Relaxed point defects in GeSn3O8 (C2/c)

Each is one defect in a periodic cell, named by the atoms that it adds and removes. Nearby atoms may have rearranged, and its site needn't be the most stable one. Unless it was free, the lattice is the bulk crystal's, which may come from another functional.

Sn in place of one O atom (Ge8O63Sn25, charge +3, atomic moments summing to 0.9 μB), loosely relaxed in r2SCAN:
96
Lattice="-0.2026 0 10.231 9.1621 0 5.1262 0 11.262 0" pbc="T T T"
Sn -0.025 9.413 1.29
Sn 0.296 5.793 1.482
O 1.034 2.167 2.18
O 1.276 10.653 2.178
O 0.994 7.789 2.263
O 3.539 9.005 2.796
O 3.467 3.368 2.968
O 3.433 0.684 3.066
O 3.443 6.145 3.07
Sn 6.793 10.333 3.818
Ge 4.553 1.95 3.854
Sn 2.247 4.662 3.924
Sn 4.608 7.582 3.875
Ge -0.04 7.692 3.925
Sn 2.353 10.31 3.866
O 5.689 0.685 4.62
O 1.095 6.344 4.59
O 5.583 3.374 4.688
O 5.766 6.17 4.67
O 1.014 9.017 4.739
O 1.207 0.54 4.762
O 0.902 3.447 4.776
O 5.587 9.07 4.855
O 3.496 2.221 5.408
O 8.04 2.121 5.465
O 7.843 10.636 5.526
O 7.845 4.886 5.623
O 3.26 5.085 5.589
O 8.228 7.616 5.562
O 3.486 7.902 5.579
O 3.376 10.585 5.609
Sn 6.674 0.902 6.39
Sn 2.302 0.953 6.439
Ge 9.054 3.288 6.384
Ge -0.114 3.693 6.393
Sn 4.501 3.735 6.422
Sn 2.106 6.621 6.407
Sn 6.639 6.608 6.381
Ge 4.468 9.349 6.415
O 0.952 2.281 7.2
O 1.017 4.956 7.19
O 5.624 10.569 7.207
O 5.719 5.074 7.348
O 5.575 7.983 7.266
O 1.141 10.716 7.333
O 5.493 2.198 7.388
O 0.858 7.858 7.392
O 7.85 0.525 8.032
O 8.022 3.301 8
O 3.458 9.056 7.975
O 3.409 3.361 8.129
O 3.162 6.231 8.123
O 8.026 6.291 8.06
O 8.07 8.981 8.13
O 3.308 0.687 8.195
Sn -0.124 1.792 8.867
Sn 2.059 4.645 8.937
Sn 4.516 7.505 8.909
Sn 6.71 10.32 8.935
Sn 9.079 1.79 9.027
Ge 4.444 1.94 8.967
Sn 6.84 4.601 9.011
Sn 2.232 10.278 9.006
O 5.614 0.701 9.739
O 5.496 3.341 9.821
O 5.785 6.224 9.805
O 0.927 6.285 9.797
O 0.837 8.962 9.821
O 1.076 0.518 9.88
O 0.819 3.341 9.913
O 5.525 9.057 9.923
O 3.4 2.208 10.539
O 3.409 8.092 10.514
O 8.062 7.863 10.56
O 7.8 10.733 10.618
O 7.988 2.292 10.679
O 7.922 4.958 10.709
O 3.156 5.069 10.652
O 3.312 10.597 10.724
Sn 2.213 0.923 11.538
Sn 6.636 0.991 11.483
Sn 4.414 3.733 11.514
Sn 6.83 6.594 11.533
Ge 4.498 9.379 11.475
Sn 2.515 6.804 11.583
Sn 9.031 9.457 11.563
O 5.674 5.061 12.35
O 5.405 7.865 12.304
O 5.574 10.588 12.303
O 5.399 2.215 12.522
O 7.737 0.538 13.148
O 8.011 3.404 13.09
O 7.828 6.32 13.304
O 7.899 8.971 13.254
Sn 6.72 4.632 14.027
Ge 8.97 7.593 14.055

Sn in place of one O atom (Ge8O63Sn25, charge +5, atomic moments summing to 0.7 μB), loosely relaxed in r2SCAN:
96
Lattice="-0.2026 0 10.231 9.1621 0 5.1262 0 11.262 0" pbc="T T T"
Sn 0.144 5.985 1.349
Sn -0.015 9.451 1.284
O 1.028 2.237 2.148
O 1.062 7.674 2.197
O 1.282 10.665 2.173
O 3.513 8.976 2.774
O 3.478 3.361 2.98
O 3.424 0.689 3.059
O 3.363 6.127 3.069
Sn 6.777 10.32 3.805
Sn -0.074 1.801 3.894
Ge 4.562 1.938 3.85
Sn 4.586 7.559 3.868
Sn 2.358 10.314 3.858
Sn 2.298 4.607 4.008
Ge -0.025 7.652 3.954
O 5.663 0.654 4.614
O 1.109 6.305 4.6
O 5.6 3.363 4.699
O 5.785 6.143 4.658
O 1.041 8.986 4.726
O 1.211 0.542 4.752
O 0.906 3.439 4.794
O 5.591 9.029 4.858
O 8.001 2.038 5.414
O 3.498 2.234 5.403
O 7.8 10.593 5.527
O 3.305 5.096 5.637
O 8.202 7.565 5.567
O 3.514 7.868 5.598
O 3.374 10.583 5.599
O 7.926 4.749 5.661
Ge 8.958 3.21 6.321
Sn 6.637 0.861 6.382
Sn 2.306 0.958 6.431
Ge -0.111 3.7 6.399
Sn 4.525 3.71 6.44
Sn 2.111 6.617 6.435
Sn 6.545 6.644 6.394
Ge 4.456 9.359 6.413
Sn -0.121 9.469 6.419
O 0.972 2.296 7.209
O 1.022 4.96 7.219
O 5.61 10.566 7.227
O 5.738 5.07 7.344
O 5.587 8.04 7.308
O 1.133 10.734 7.335
O 5.53 2.204 7.406
O 0.863 7.87 7.388
O 7.857 0.546 8.013
O 8.126 3.402 7.966
O 3.44 9.055 7.963
O 3.425 3.365 8.144
O 8.019 6.302 8.061
O 8.142 8.967 8.122
O 3.312 0.698 8.188
O 3.162 6.232 8.164
Sn -0.119 1.77 8.837
Sn 4.514 7.526 8.922
Sn 6.734 10.315 8.931
Ge 4.457 1.936 8.976
Sn 2.074 4.63 8.958
Sn 6.852 4.617 9.019
Sn 2.24 10.297 9
O 5.622 0.7 9.738
O 5.502 3.359 9.824
O 5.774 6.227 9.814
O 0.797 8.988 9.809
O 1.072 0.533 9.886
O 1.006 6.346 9.858
O 5.534 9.066 9.929
O 0.763 3.394 9.967
O 3.394 2.237 10.531
O 3.374 8.15 10.471
O 8.068 7.862 10.565
O 7.813 10.741 10.603
O 7.991 2.302 10.668
O 7.927 4.969 10.72
O 3.061 5.057 10.748
O 3.31 10.623 10.719
Sn 2.221 0.947 11.534
Sn 6.638 0.996 11.476
Sn 4.417 3.736 11.522
Sn 6.832 6.6 11.544
Ge 4.492 9.403 11.464
Sn 2.571 6.84 11.578
O 5.345 7.826 12.279
O 5.567 10.588 12.299
O 5.67 5.07 12.361
O 5.406 2.22 12.525
O 7.733 0.518 13.135
O 8.02 3.39 13.088
O 7.874 8.954 13.223
O 7.847 6.303 13.333
Sn 6.725 4.601 14.018
Ge 8.968 7.626 14.019
